Relaxed point defects in ZrMgO3 (P21/c)

Each is one defect in a periodic cell, named by the atoms that it adds and removes. Nearby atoms may have rearranged, and its site needn't be the most stable one. Unless it was free, the lattice is the bulk crystal's, which may come from another functional.

One O vacancy (Mg16O47Zr16), relaxed in r2SCAN:
79
Lattice="0 10.5543 0 -7.3892 -15.8315 -5.5384 -1.0194 0 11.1834" pbc="T T T"
Zr -6.166 -13.128 -4.298
Zr -6.189 -7.881 -4.336
O -6.933 -11.357 -3.583
O -6.922 -6.113 -3.573
O -5.596 -9.018 -2.741
O -5.596 -3.744 -2.74
O -4.624 -6.162 -1.997
Mg -2.844 -5.329 -1.609
Mg -2.898 -0.055 -1.596
Zr -6.492 -10.582 -1.528
Zr -6.437 -5.335 -1.541
Mg -4.781 -7.982 -1.136
Mg -4.805 -2.677 -1.145
O -7.16 -12.377 -0.796
O -7.168 -7.121 -0.789
O -3.008 -3.501 -0.747
O -2.99 1.776 -0.735
O -5.834 -9.516 0.042
O -2.026 -1.059 0
O -2.034 4.213 -0.005
O -5.866 -4.225 0.057
O -4.883 -7.067 0.796
O -4.884 -1.786 0.795
O -0.695 1.825 0.849
O -0.717 7.097 0.832
Zr -6.701 -7.878 1.247
Mg -3.099 -2.596 1.186
Mg -3.094 2.683 1.191
Zr -6.699 -13.163 1.254
Zr -1.439 0.047 1.596
Zr -1.457 5.321 1.587
Mg -5.057 -5.244 1.663
Mg -5.037 0.037 1.658
O -7.425 -11.38 2.01
O -7.419 -6.106 2.015
O -3.276 -4.422 2.043
O -3.256 0.861 2.053
O -6.111 -8.978 2.841
O -2.291 -1.575 2.791
O -2.283 3.698 2.795
O -6.117 -3.7 2.854
O -5.134 -6.135 3.6
O -5.134 -0.858 3.592
O -0.967 0.811 3.636
O -0.996 6.106 3.611
Zr -6.955 -10.598 4.036
Mg -3.347 -5.317 3.982
Mg -3.349 -0.044 3.983
Zr -6.946 -5.314 4.063
Zr -1.705 2.589 4.391
Zr -1.713 7.886 4.393
Mg -5.307 -7.96 4.454
Mg -5.313 -2.679 4.462
O -7.669 -12.366 4.825
O -7.679 -7.096 4.819
O -3.522 -3.494 4.849
O -3.52 1.779 4.846
O -6.372 -9.487 5.632
O -2.534 -1.057 5.594
O -2.535 4.213 5.588
O -6.366 -4.21 5.656
O -5.39 -7.066 6.396
O -5.38 -1.769 6.387
O -1.228 1.816 6.424
O -1.223 7.084 6.419
Mg -3.605 -2.601 6.785
Mg -3.598 2.681 6.784
Zr -1.956 0.037 7.205
Mg -5.563 0.068 7.21
Zr -1.957 5.311 7.191
Mg -5.562 -5.241 7.254
O -3.773 -4.429 7.642
O -3.777 0.854 7.646
O -2.798 -1.58 8.387
O -2.782 3.691 8.392
O -1.464 0.824 9.219
O -1.479 6.101 9.218
Zr -2.192 2.593 9.999
Zr -2.211 7.876 9.989
